Relaxed structures from a DFT study of the asymmetric 54.0° grain boundary (-2 -11 8)/(-4 -1 2) (Σ63) in L12 Al3Sc

They can include metastable forms and reference structures, such as a clean host or a free molecule. Learned potentials proposed many of the starting structures, and made any amorphous part.

A form of the boundary (330 Al and 110 Sc atoms), relaxed in r2SCAN:
440
Lattice="15.2907 0 0.0056 7.6453 15.0152 -0.0064 -1.3187 2.824 33.6217" pbc="T T T"
Al 0 0 0
Al 7.645 0 0
Al 5.998 10.296 0.144
Sc 13.652 10.302 0.15
Al 4.373 5.551 0.305
Al 12.023 5.553 0.287
Sc 10.378 0.831 0.436
Al 2.732 0.829 0.458
Al 8.726 11.132 0.608
Al 16.387 11.126 0.591
Al 7.092 6.388 0.746
Sc 14.759 6.389 0.739
Al 5.462 1.663 0.911
Al 13.111 1.667 0.887
Sc 19.111 11.969 1.037
Al 11.461 11.967 1.05
Al 9.815 7.228 1.185
Al 17.484 7.236 1.184
Al 8.186 2.493 1.344
Sc 15.849 2.494 1.336
Al 6.549 12.798 1.495
Al 14.201 12.8 1.495
Sc 4.915 8.065 1.618
Al 12.555 8.061 1.59
Al 3.287 3.328 1.797
Al 10.919 3.321 1.784
Al 16.921 13.631 1.936
Sc 9.273 13.631 1.963
Al 7.639 8.896 2.086
Al 15.3 8.91 2.084
Al 13.662 4.158 2.217
Sc 6.002 4.17 2.265
Al 12.012 14.456 2.417
Al 19.658 14.465 2.384
Sc 10.365 9.73 2.537
Al 18.03 9.744 2.538
Al 8.73 4.997 2.657
Al 16.405 5.002 2.665
Sc 7.094 0.272 2.86
Al 14.751 0.282 2.857
Al 13.12 10.573 2.947
Al 5.471 10.572 2.957
Sc 11.468 5.831 3.075
Al 3.836 5.86 3.157
Al 2.184 1.109 3.311
Al 9.828 1.106 3.28
Sc 15.831 11.399 3.447
Al 14.224 6.669 3.531
Al 8.179 11.408 3.466
Al 6.527 6.69 3.583
Sc 12.567 1.944 3.737
Al 4.916 1.932 3.762
Al 10.897 12.244 3.89
Al 18.558 12.252 3.86
Al 9.277 7.489 4.01
Sc 16.947 7.515 3.982
Al 7.622 2.751 4.209
Al 15.298 2.775 4.159
Sc 21.297 13.084 4.347
Al 12.061 8.323 4.35
Al 13.664 13.084 4.381
Al 4.366 8.356 4.504
Sc 2.749 3.622 4.632
Al 10.367 3.606 4.607
Al 8.715 13.896 4.835
Al 16.34 13.899 4.804
Sc 7.104 9.164 4.918
Al 13.098 4.449 5.006
Al 14.815 9.166 5.035
Al 5.449 4.461 5.093
Al 19.117 14.756 5.209
Sc 11.446 14.731 5.277
Al 9.788 10.009 5.364
Al 17.53 9.973 5.414
Sc 8.147 5.247 5.453
Al 15.87 5.294 5.453
Al 20.189 10.824 5.64
Sc 12.586 10.827 5.674
Al 6.538 0.529 5.774
Al 14.176 0.545 5.766
Al 10.894 6.069 5.909
Al 1.6 1.437 6.135
Sc 9.278 1.395 6.131
Al 3.301 6.209 6.064
Sc 13.655 6.88 6.278
Al 15.287 11.578 6.425
Al 12.003 2.3 6.549
Al 5.905 7.042 6.516
Al 7.525 11.579 6.466
Al 4.424 2.261 6.608
Sc 17.974 12.58 6.643
Al 10.293 12.417 6.743
Al 8.747 7.664 6.852
Al 16.478 7.754 6.851
Al 11.456 8.543 6.927
Sc 14.705 3.105 6.959
Al 7.14 3.01 7.14
Al 13.229 13.243 7.268
Al 20.74 13.265 7.299
Al 2.191 3.948 7.452
Al 9.806 3.988 7.492
Sc 8.208 14.146 7.689
Al 15.801 14.192 7.723
Al 12.418 4.89 7.83
Sc 4.986 4.752 7.953
Al 6.478 9.278 7.968
Al 18.622 15.168 7.962
Al 10.83 15.328 7.989
Al 19.484 10.668 8.094
Al 7.701 5.522 8.163
Al 15.367 5.547 8.178
Al 16.988 9.97 8.247
Sc 14.238 9.107 8.305
Sc 9.277 10.042 8.281
Al 12.018 10.739 8.311
Sc 5.946 0.785 8.773
Al 21.292 15.652 8.849
Sc 3.804 7.919 8.943
Al 1.143 1.8 9.016
Al 8.732 1.875 9.235
Al 3.68 2.733 9.289
Sc 11.553 2.723 9.334
Al 11.476 8.118 9.394
Al 18.949 12.961 9.368
Sc 11.307 13.087 9.407
Al 16.307 12.217 9.518
Al 8.728 7.407 9.635
Al 16.321 7.393 9.709
Al 14.339 3.209 9.765
Al 8.692 12.259 9.89
Al 5.972 6.455 10.031
Sc 6.01 11.45 10.082
Sc 13.563 6.316 10.183
Al 13.616 11.485 10.194
Al 3.147 5.447 10.304
Al 10.802 5.481 10.325
Al 18.531 10.498 10.592
Al 18.371 15.409 10.628
Al 10.828 10.608 10.709
Al 10.9 15.54 10.684
Al 15.699 14.674 10.823
Sc 8.08 4.704 10.877
Al 15.885 4.931 11.037
Al 8.113 9.766 10.977
Sc 8.064 14.765 10.99
Sc 15.78 9.812 11.067
Al 5.345 3.798 11.25
Al 5.389 8.867 11.345
Al 13.059 8.972 11.386
Al 20.629 13.913 11.421
Al 13.077 14.002 11.436
Al 12.801 3.987 11.652
Al 10.198 2.989 11.815
Al 17.97 8.009 11.81
Sc 2.543 3.041 11.905
Sc 10.283 8.065 11.937
Sc 17.899 13.003 11.976
Al 10.262 13.094 11.999
Al 7.454 2.141 12.1
Al 7.556 7.214 12.282
Al 15.148 2.262 12.369
Al 15.203 7.275 12.351
Al 7.528 12.264 12.376
Al 15.185 12.283 12.377
Sc 12.435 1.399 12.745
Sc 4.835 6.37 12.745
Al 4.828 1.424 12.77
Al 12.448 6.427 12.808
Al 4.835 11.396 12.788
Sc 12.479 11.446 12.868
Al 9.726 5.532 13.164
Al 2.114 5.578 13.245
Al 17.334 15.561 13.214
Al 9.72 10.585 13.278
Al 17.399 10.551 13.265
Al 9.694 15.604 13.265
Al 6.995 4.708 13.605
Sc 14.65 4.776 13.719
Sc 6.995 9.716 13.653
Al 14.652 9.761 13.715
Al 6.971 14.771 13.672
Sc 14.649 14.753 13.706
Al 4.262 3.889 14.078
Al 4.28 8.895 14.085
Al 11.915 8.928 14.15
Al 19.568 13.911 14.129
Al 11.918 13.955 14.147
Al 11.884 3.886 14.176
Sc 9.149 3.044 14.514
Al 1.519 3.075 14.585
Al 9.17 8.069 14.575
Sc 16.842 8.08 14.568
Sc 9.175 13.106 14.611
Al 16.82 13.087 14.615
Al 6.434 2.231 14.98
Al 14.079 2.237 15.027
Al 6.447 7.22 14.991
Al 14.101 7.253 15.043
Al 6.442 12.24 15.019
Al 14.103 12.269 15.07
Sc 3.706 1.418 15.494
Al 11.355 1.393 15.454
Al 3.73 6.409 15.453
Sc 11.354 6.409 15.454
Al 11.367 11.428 15.509
Sc 19.013 11.405 15.47
Al 8.62 5.556 15.864
Al 16.287 5.586 15.921
Al 8.631 10.57 15.919
Al 16.281 10.584 15.949
Al 8.623 15.592 15.934
Al 16.272 15.586 15.915
Sc 5.897 4.719 16.319
Al 5.895 9.728 16.346
Al 13.546 4.741 16.364
Sc 13.551 9.757 16.384
Sc 21.19 14.741 16.367
Al 13.545 14.759 16.394
Al 3.168 3.912 16.805
Al 10.797 3.893 16.788
Al 3.169 8.909 16.812
Al 10.815 8.909 16.812
Al 10.832 13.925 16.836
Al 18.462 13.906 16.819
Al 8.085 3.06 17.23
Sc 8.079 8.062 17.239
Sc 0.44 3.078 17.257
Al 15.735 8.091 17.277
Al 8.083 13.077 17.26
Sc 15.733 13.1 17.305
Al 5.358 2.233 17.709
Al 13.007 2.226 17.69
Al 5.348 7.235 17.675
Al 12.999 7.249 17.705
Al 5.343 12.233 17.703
Al 13.01 12.263 17.76
Al 10.262 6.39 18.115
Sc 17.924 16.401 18.13
Sc 2.617 6.414 18.154
Sc 10.276 11.41 18.17
Al 17.9 11.409 18.171
Al 10.275 16.426 18.17
Al 7.527 5.55 18.554
Al 15.187 5.578 18.605
Al 7.529 10.566 18.581
Al 15.183 10.599 18.633
Al 7.551 15.582 18.597
Al 15.195 15.588 18.644
Al 4.81 4.732 19.009
Sc 12.455 4.713 19.013
Al 12.46 9.75 19.049
Al 20.111 14.744 19.039
Sc 4.788 9.738 19.056
Sc 12.48 14.774 19.11
Al 9.746 13.932 19.448
Al 2.062 3.907 19.495
Al 9.712 3.864 19.477
Al 9.715 8.89 19.474
Al 17.35 8.924 19.539
Al 17.368 13.929 19.546
Sc 6.981 3.066 19.918
Al 6.978 8.058 19.908
Sc 6.979 13.043 19.905
Al 14.658 3.048 19.952
Sc 14.635 8.102 19.971
Al 14.635 13.11 20.019
Al 11.909 7.233 20.346
Al 11.936 2.215 20.359
Al 4.295 2.258 20.409
Al 4.231 7.268 20.359
Al 19.516 12.241 20.379
Al 11.904 12.287 20.46
Sc 9.151 6.372 20.756
Al 16.795 6.422 20.836
Al 9.182 11.391 20.816
Sc 16.794 11.449 20.879
Sc 9.195 16.42 20.879
Al 16.802 16.395 20.854
Al 6.445 5.535 21.247
Al 14.102 5.555 21.248
Al 6.427 10.544 21.273
Al 14.074 10.605 21.342
Al 6.482 15.556 21.255
Al 14.176 15.678 21.524
Al 11.368 4.725 21.625
Sc 3.731 4.815 21.648
Sc 11.347 9.754 21.687
Sc 19.086 14.778 21.719
Al 3.659 9.81 21.813
Al 11.432 14.83 21.809
Al 8.828 13.831 21.972
Al 8.553 3.817 22.188
Al 1.001 3.905 22.203
Al 8.571 8.846 22.238
Al 16.241 8.951 22.279
Al 16.284 14.021 22.374
Sc 13.565 3.054 22.634
Sc 5.85 8.007 22.556
Al 13.516 8.053 22.646
Al 5.745 12.888 22.587
Sc 13.55 13.115 22.747
Al 5.931 3.145 22.801
Al 10.73 2.278 22.94
Al 10.802 7.211 22.915
Al 3.259 2.41 22.996
Al 3.099 7.32 23.032
Al 10.828 12.338 23.299
Al 18.482 12.372 23.32
Al 8.013 6.334 23.43
Sc 8.067 11.502 23.441
Sc 15.62 6.369 23.542
Al 15.658 11.364 23.593
Al 12.938 5.56 23.734
Al 5.309 10.426 23.914
Al 7.291 14.609 23.859
Al 12.901 10.412 23.989
Al 5.322 5.602 24.106
Sc 10.322 4.731 24.217
Al 10.154 9.7 24.23
Al 2.681 4.858 24.256
Sc 10.076 15.095 24.29
Al 17.95 15.085 24.335
Al 12.898 15.944 24.389
Al 20.487 16.019 24.608
Sc 17.826 9.899 24.681
Al 0.338 2.167 24.775
Sc 15.684 17.034 24.851
Al 9.611 7.08 25.313
Sc 12.352 7.777 25.343
Sc 7.392 8.711 25.319
Al 4.642 7.849 25.377
Al 6.262 12.272 25.446
Al 2.145 7.15 25.53
Al 13.928 12.297 25.461
Al 10.8 2.491 25.635
Al 3.007 2.651 25.662
Al 15.152 8.54 25.656
Sc 16.644 13.067 25.671
Al 9.212 12.929 25.794
Al 5.828 3.626 25.901
Sc 13.422 3.672 25.935
Al 11.824 13.83 26.132
Al 19.439 13.87 26.172
Al 0.89 4.553 26.325
Al 8.401 4.576 26.356
Al 14.49 14.808 26.484
Al 10.174 9.276 26.697
Sc 6.924 14.713 26.665
Al 5.151 10.065 26.773
Al 12.883 10.155 26.772
Al 11.336 5.402 26.881
Sc 3.656 5.239 26.981
Al 17.206 15.557 27.016
Al 15.725 10.777 27.108
Al 9.626 15.519 27.075
Al 6.343 6.24 27.199
Al 14.105 6.239 27.158
Sc 7.975 10.939 27.346
Sc 12.351 16.423 27.493
Al 20.03 16.381 27.489
Al 18.328 11.61 27.56
Al 10.736 11.749 27.715
Al 15.092 17.289 27.849
Al 7.453 17.273 27.858
Al 1.441 6.995 27.984
Sc 9.044 6.991 27.95
Al 4.1 7.846 28.21
Al 5.76 12.525 28.171
Sc 13.482 12.572 28.171
Sc 10.184 3.088 28.347
Al 11.841 7.81 28.26
Al 2.512 3.062 28.415
Al 16.18 13.357 28.531
Al 6.814 8.653 28.589
Al 8.532 13.369 28.618
Sc 14.525 8.655 28.706
Al 5.289 3.919 28.82
Al 12.915 3.923 28.789
Al 11.263 14.213 29.017
Sc 18.881 14.197 28.992
Al 17.263 9.462 29.12
Al 7.965 4.734 29.243
Sc 0.333 4.735 29.277
Al 9.569 9.496 29.274
Al 14.008 15.068 29.415
Al 6.332 15.043 29.464
Sc 4.682 10.304 29.642
Al 12.353 10.33 29.614
Al 10.733 5.575 29.733
Al 3.072 5.567 29.764
Sc 9.063 15.875 29.887
Al 16.713 15.886 29.862
Al 15.103 11.129 30.041
Al 7.406 11.149 30.092
Sc 5.798 6.419 30.176
Al 13.451 6.411 30.158
Al 11.801 16.713 30.344
Al 19.446 16.71 30.313
Sc 10.162 11.987 30.549
Al 17.794 11.959 30.467
Al 8.51 7.246 30.677
Al 16.159 7.247 30.667
Al 6.879 17.536 30.767
Sc 14.536 17.547 30.764
Al 5.225 12.817 30.959
Al 12.899 12.821 30.966
Al 3.6 8.074 31.086
Sc 11.265 8.089 31.087
Al 1.971 3.354 31.24
Al 9.618 3.363 31.207
Sc 15.628 13.649 31.359
Al 7.967 13.661 31.407
Al 6.33 8.909 31.54
Al 13.991 8.923 31.537
Al 4.708 4.187 31.688
Sc 12.357 4.187 31.661
Al 10.711 14.498 31.839
Al 18.343 14.491 31.827
Al 9.075 9.758 32.034
Sc 16.715 9.754 32.006
Al 7.429 5.018 32.129
Al 15.08 5.02 32.129
Sc 5.781 15.325 32.288
Al 13.444 15.325 32.279
Al 4.145 10.583 32.44
Al 11.814 10.591 32.439
Sc 2.519 5.849 32.587
Al 10.169 5.851 32.574
Al 8.519 16.152 32.737
Al 16.168 16.156 32.713
Sc 6.871 11.429 32.885
Al 14.537 11.431 32.878
Al 5.243 6.692 33.032
Al 12.904 6.687 33.016
Sc 11.252 16.988 33.188
Al 18.898 16.99 33.166
Al 9.607 12.266 33.337
Al 17.256 12.268 33.319
Sc 7.977 7.516 33.473
Al 15.631 7.523 33.48

A form of the boundary (327 Al and 109 Sc atoms), relaxed in r2SCAN:
436
Lattice="15.2907 0 0.0067 7.6453 15.0152 0.0052 4.7925 6.5608 33.3741" pbc="T T T"
Sc 3.823 7.508 0
Al 2.198 2.79 0.12
Al 9.825 2.767 0.145
Sc 8.19 13.061 0.324
Al 15.836 13.071 0.315
Al 14.2 8.351 0.416
Al 6.547 8.332 0.468
Sc 4.929 3.612 0.582
Al 12.552 3.603 0.573
Al 10.931 13.898 0.74
Al 18.545 13.888 0.784
Sc 9.277 9.18 0.906
Al 16.931 9.197 0.911
Al 15.295 4.452 1.01
Al 7.643 4.442 1.051
Sc 13.652 14.749 1.199
Al 21.29 14.729 1.199
Al 12.005 10.018 1.339
Al 19.638 10.016 1.377
Sc 10.37 5.281 1.494
Al 18.044 5.297 1.479
Al 1.099 0.556 1.616
Al 8.73 0.53 1.688
Al 7.097 10.836 1.811
Sc 14.735 10.846 1.78
Al 13.106 6.12 1.869
Al 5.457 6.117 1.964
Al 3.837 1.397 2.059
Sc 11.454 1.369 2.104
Sc 15.844 6.968 2.331
Al 9.831 11.667 2.263
Al 17.465 11.682 2.317
Al 8.204 6.972 2.417
Al 14.199 2.217 2.484
Al 6.54 2.224 2.588
Al 12.571 12.512 2.728
Sc 20.208 12.492 2.717
Al 10.897 7.809 2.818
Al 18.571 7.808 2.831
Sc 16.943 3.074 2.918
Al 9.266 3.035 2.989
Al 7.646 13.339 3.126
Al 13.64 8.622 3.215
Al 15.314 13.323 3.199
Sc 5.993 8.619 3.282
Al 11.992 3.86 3.386
Al 4.383 3.928 3.451
Sc 10.382 14.154 3.56
Al 16.379 9.478 3.749
Al 18.02 14.124 3.677
Al 14.751 4.745 3.787
Al 8.734 9.466 3.789
Sc 7.124 4.76 3.894
Al 20.727 14.99 4.031
Al 13.092 14.996 4.081
Sc 11.47 10.288 4.218
Al 9.835 5.561 4.292
Al 17.513 5.607 4.286
Al 19.117 10.31 4.281
Al 23.514 15.871 4.423
Sc 12.543 6.343 4.611
Al 14.206 11.106 4.586
Sc 15.818 15.828 4.582
Al 6.612 11.069 4.673
Al 3.351 1.722 4.815
Al 4.936 6.411 4.814
Al 10.921 1.648 4.965
Al 15.266 7.25 5.134
Al 9.248 11.852 5.131
Sc 13.642 2.535 5.271
Al 7.718 7.315 5.285
Al 5.971 2.632 5.424
Sc 16.922 11.844 5.41
Al 16.364 3.456 5.647
Sc 18.031 8.093 5.64
Al 10.356 8.104 5.705
Al 19.701 12.714 5.665
Al 8.78 3.374 5.821
Al 11.938 12.688 5.754
Sc 22.383 13.646 5.883
Al 13.144 8.758 5.98
Al 14.615 13.531 5.962
Al 5.593 8.84 6.137
Al 11.534 4.111 6.283
Sc 3.75 4.318 6.449
Al 9.838 14.33 6.372
Al 17.735 14.416 6.432
Al 14.203 5.101 6.674
Al 6.566 5.179 6.793
Sc 12.511 15.342 6.909
Al 20.231 15.327 6.898
Al 16.718 6.114 7
Sc 9.42 5.851 7.11
Al 22.825 16.264 7.107
Al 2.416 1.794 7.239
Al 7.498 1.435 7.274
Al 12.131 6.594 7.267
Al 6.204 11.149 7.326
Sc 13.868 11.07 7.349
Al 11.143 10.078 7.476
Al 18.844 10.168 7.49
Al 16.111 9.113 7.833
Sc 10.405 1.914 7.921
Sc 8.328 9.048 7.921
Al 13.236 3.001 8.358
Al 8.23 3.82 8.436
Sc 16.068 3.842 8.389
Al 8.283 14.132 8.441
Sc 15.926 14.114 8.41
Al 5.678 3.154 8.467
Al 13.359 8.449 8.63
Al 20.989 13.38 8.631
Al 5.686 8.131 8.67
Al 18.25 12.52 8.84
Sc 10.621 12.579 8.931
Al 13.343 13.321 8.855
Sc 18.232 7.46 9.022
Al 10.566 7.591 9.073
Al 3.218 2.669 9.357
Al 7.776 6.529 9.433
Al 15.53 6.542 9.467
Al 7.845 11.623 9.463
Al 15.554 11.603 9.531
Al 23.093 16.541 9.727
Al 5.121 5.652 9.791
Al 15.619 16.574 9.826
Sc 12.769 5.776 9.888
Al 12.748 10.834 9.948
Al 20.363 15.766 9.881
Sc 20.388 10.822 9.976
Sc 12.856 15.774 10.117
Al 10.037 4.865 10.315
Al 10.019 9.997 10.271
Al 17.703 9.967 10.332
Al 10.076 15.014 10.441
Al 17.748 15.002 10.417
Al 17.716 4.997 10.466
Al 7.327 9.103 10.768
Sc 15.001 9.11 10.789
Al 14.916 4.097 10.896
Sc 7.286 4.089 11.032
Al 14.963 14.09 11.005
Sc 22.608 14.099 11.01
Al 12.17 3.221 11.145
Al 12.231 8.302 11.264
Al 19.857 8.285 11.272
Al 19.865 13.31 11.282
Al 12.193 13.298 11.369
Al 4.641 3.282 11.475
Sc 9.505 7.459 11.745
Al 17.159 7.458 11.726
Al 9.52 12.463 11.745
Sc 17.171 12.455 11.739
Sc 1.864 2.477 11.827
Al 9.561 2.468 11.799
Al 6.769 6.634 12.15
Al 14.409 6.626 12.169
Al 6.774 11.599 12.189
Al 14.415 11.61 12.212
Al 14.418 16.625 12.328
Al 22.033 16.622 12.258
Al 11.689 5.785 12.604
Sc 11.664 10.777 12.627
Al 19.318 10.779 12.63
Sc 4.065 5.797 12.67
Al 11.681 15.788 12.74
Sc 19.344 15.779 12.691
Al 8.978 4.957 13.108
Al 16.602 4.976 13.102
Al 8.948 9.961 13.057
Al 16.607 9.954 13.072
Al 8.979 14.963 13.145
Al 16.619 14.966 13.126
Sc 13.857 4.119 13.526
Sc 6.232 9.123 13.516
Al 13.876 9.129 13.517
Al 6.242 4.149 13.631
Sc 13.871 14.129 13.615
Al 21.503 14.12 13.589
Al 11.138 3.283 13.981
Al 11.14 8.289 13.969
Al 18.789 8.297 13.981
Al 11.132 13.283 14.019
Al 18.779 13.282 14.004
Al 3.492 3.292 14.055
Al 8.413 7.462 14.429
Sc 16.054 7.464 14.427
Sc 8.404 12.451 14.441
Al 16.059 12.452 14.454
Sc 16.053 17.476 14.495
Al 23.702 17.469 14.468
Al 5.684 6.64 14.895
Al 13.32 6.627 14.852
Al 13.323 11.615 14.897
Al 20.969 11.613 14.899
Al 20.959 16.631 14.898
Al 13.32 16.628 14.958
Sc 10.6 5.789 15.318
Al 18.242 5.796 15.334
Al 10.59 10.784 15.333
Sc 18.239 10.791 15.34
Sc 10.591 15.786 15.387
Al 18.232 15.788 15.355
Al 7.877 4.965 15.804
Al 15.508 4.958 15.763
Al 7.867 9.955 15.777
Al 15.512 9.963 15.773
Al 23.155 14.949 15.803
Al 15.511 14.955 15.827
Al 12.779 4.121 16.207
Sc 12.783 9.125 16.221
Al 20.425 9.129 16.231
Sc 20.419 14.117 16.245
Sc 5.141 4.127 16.262
Al 12.777 14.12 16.274
Al 2.404 3.282 16.686
Al 10.049 3.282 16.686
Al 10.051 8.292 16.671
Al 17.7 8.298 16.669
Al 10.043 13.282 16.702
Al 17.692 13.288 16.7
Sc 7.325 7.463 17.126
Al 14.966 7.46 17.097
Al 7.318 12.451 17.141
Sc 14.961 12.455 17.15
Sc 22.602 17.453 17.109
Al 14.964 17.459 17.164
Al 12.232 6.625 17.545
Al 4.588 6.631 17.568
Al 12.231 11.617 17.598
Al 19.876 11.625 17.594
Al 12.235 16.622 17.608
Al 19.866 16.615 17.567
Al 9.512 5.792 18.016
Sc 17.153 5.794 17.984
Sc 9.504 10.789 18.031
Al 17.153 10.796 18.038
Al 9.502 15.784 18.037
Sc 17.143 15.791 18.053
Al 14.424 4.952 18.413
Al 6.784 4.949 18.474
Al 6.774 9.967 18.472
Al 14.42 9.965 18.474
Al 22.059 14.94 18.476
Al 14.423 14.953 18.52
Al 4.041 4.111 18.903
Sc 11.69 4.104 18.876
Al 11.684 9.128 18.917
Sc 19.339 9.129 18.93
Sc 11.689 14.116 18.944
Al 19.33 14.118 18.942
Al 24.251 18.288 19.316
Al 8.965 8.298 19.367
Al 16.611 8.297 19.352
Al 8.955 13.283 19.391
Al 16.603 13.291 19.402
Al 16.605 18.297 19.39
Al 21.501 17.431 19.74
Al 6.241 7.46 19.782
Sc 13.873 7.451 19.757
Sc 13.886 17.461 19.845
Al 13.867 12.451 19.854
Sc 21.511 12.457 19.855
Al 11.124 6.614 20.245
Al 18.764 6.617 20.226
Al 11.136 11.626 20.299
Al 18.795 11.619 20.314
Al 11.142 16.604 20.269
Al 18.766 16.623 20.263
Al 16.062 5.792 20.631
Sc 8.399 5.801 20.68
Al 8.425 10.801 20.741
Sc 16.079 10.803 20.744
Sc 23.678 15.783 20.701
Al 16.055 15.795 20.767
Al 13.325 4.955 21.043
Al 5.71 4.958 21.113
Al 13.328 9.97 21.159
Al 20.969 9.981 21.182
Al 20.974 14.946 21.221
Al 13.335 14.954 21.202
Sc 25.879 19.103 21.544
Sc 10.573 9.126 21.632
Al 18.223 9.117 21.626
Al 10.584 14.122 21.645
Sc 18.239 14.121 21.626
Al 18.182 19.112 21.572
Al 23.102 18.298 21.896
Al 15.551 8.282 22.002
Al 7.878 8.27 22.089
Al 7.886 13.295 22.1
Al 15.512 13.278 22.108
Al 15.573 18.359 22.226
Sc 20.457 17.491 22.34
Sc 5.136 7.481 22.361
Al 12.781 7.49 22.366
Al 12.827 17.483 22.475
Sc 12.742 12.47 22.582
Al 20.417 12.477 22.603
Al 17.667 6.566 22.93
Al 10.027 16.583 22.906
Al 9.995 6.578 22.955
Al 10.04 11.613 23.039
Al 17.724 11.583 23.101
Al 17.707 16.715 23.056
Sc 14.887 5.806 23.254
Al 14.995 10.746 23.423
Sc 7.355 10.758 23.395
Al 12.124 5.006 23.545
Al 7.38 5.814 23.49
Sc 14.975 15.804 23.483
Al 4.65 5.039 23.644
Al 22.622 15.928 23.58
Al 12.189 9.977 23.84
Al 19.898 9.957 23.909
Al 12.214 15.038 23.904
Al 19.968 15.051 23.939
Al 24.525 18.911 24.014
Al 17.178 13.989 24.298
Sc 9.511 14.12 24.35
Sc 17.122 9.001 24.44
Al 14.401 8.259 24.516
Al 9.493 9.06 24.531
Al 6.754 8.2 24.74
Al 14.385 13.131 24.741
Al 22.057 13.449 24.701
Al 19.46 7.448 24.93
Al 19.513 17.76 24.935
Al 22.065 18.426 24.904
Sc 11.817 7.466 24.961
Sc 11.675 17.738 24.983
Al 14.507 18.579 25.013
Al 11.632 12.467 25.538
Sc 19.416 12.532 25.45
Sc 17.338 19.666 25.45
Al 8.899 11.412 25.881
Al 16.601 11.502 25.895
Al 21.54 10.431 26.045
Sc 13.875 10.51 26.022
Al 12.6 5.13 26.092
Al 15.612 14.986 26.104
Al 25.327 19.786 26.132
Al 4.918 5.316 26.265
Sc 18.323 15.729 26.261
Al 11.025 15.466 26.371
Sc 15.232 6.238 26.462
Al 7.512 6.253 26.474
Al 21.178 16.401 26.579
Al 13.541 16.479 26.697
Al 10.009 7.164 26.939
Sc 23.993 17.262 26.922
Al 17.905 7.25 26.999
Al 16.209 17.469 27.088
Al 22.151 12.74 27.234
Al 13.128 8.049 27.409
Al 14.599 12.822 27.392
Sc 5.36 7.934 27.488
Al 18.964 18.206 27.55
Al 15.805 8.892 27.617
Al 8.042 8.866 27.706
Sc 9.712 13.487 27.731
Al 17.387 13.476 27.666
Al 11.38 18.124 27.725
Al 21.773 18.948 27.947
Sc 10.822 9.736 27.961
Al 20.025 14.265 28.087
Sc 14.101 19.045 28.101
Al 18.495 9.728 28.24
Al 12.477 14.33 28.237
Al 16.822 19.932 28.406
Al 22.807 15.169 28.557
Al 24.392 19.858 28.557
Al 21.131 10.511 28.698
Sc 11.925 5.752 28.789
Al 13.537 10.474 28.785
Sc 15.2 15.237 28.76
Al 4.229 5.709 28.948
Al 8.626 11.27 29.09
Al 10.23 15.973 29.085
Al 17.908 16.019 29.079
Sc 16.273 11.292 29.153
Al 7.016 6.59 29.34
Al 14.652 6.584 29.29
Sc 20.619 16.82 29.477
Al 11.364 12.102 29.622
Al 19.009 12.114 29.582
Al 12.993 16.835 29.585
Al 9.723 7.456 29.694
Sc 17.361 7.426 29.811
Al 23.36 17.652 29.92
Al 15.751 17.72 29.985
Sc 21.75 12.961 30.089
Al 20.097 8.241 30.245
Al 12.429 8.257 30.172
Al 14.103 12.958 30.156
Al 18.478 18.545 30.382
Al 9.172 13.772 30.541
Sc 10.8 18.506 30.453
Al 15.172 9.068 30.643
Al 16.846 13.771 30.553
Sc 7.536 9.088 30.655
Al 21.203 19.356 30.783
Al 13.544 19.363 30.887
Sc 11.899 14.612 31.04
Al 19.539 14.608 30.954
Al 10.279 9.898 31.054
Al 17.913 9.913 31.108
Sc 16.289 20.212 31.268
Al 23.906 20.183 31.312
Al 22.286 15.463 31.407
Al 14.637 15.46 31.502
Sc 13.008 10.734 31.591
Al 20.646 10.744 31.56
Al 19.014 21.05 31.684
Al 26.644 21.024 31.755
Al 9.7 16.283 31.892
Sc 17.373 16.299 31.877
Al 8.105 11.564 31.994
Al 15.739 11.562 32.032
Sc 14.092 6.832 32.173
Al 6.453 6.851 32.172
Al 20.1 17.138 32.32
Al 12.448 17.128 32.361
Al 10.812 12.383 32.46
Sc 18.466 12.4 32.465
Al 9.198 7.692 32.588
Al 16.812 7.682 32.631
Al 15.191 17.977 32.798
Sc 22.814 17.968 32.789
Al 21.196 13.248 32.903
Sc 19.553 8.519 33.047
Al 13.543 13.229 32.955
Al 11.907 8.509 33.056
Al 17.918 18.813 33.226
Al 25.545 18.79 33.251
Al 16.261 14.068 33.374
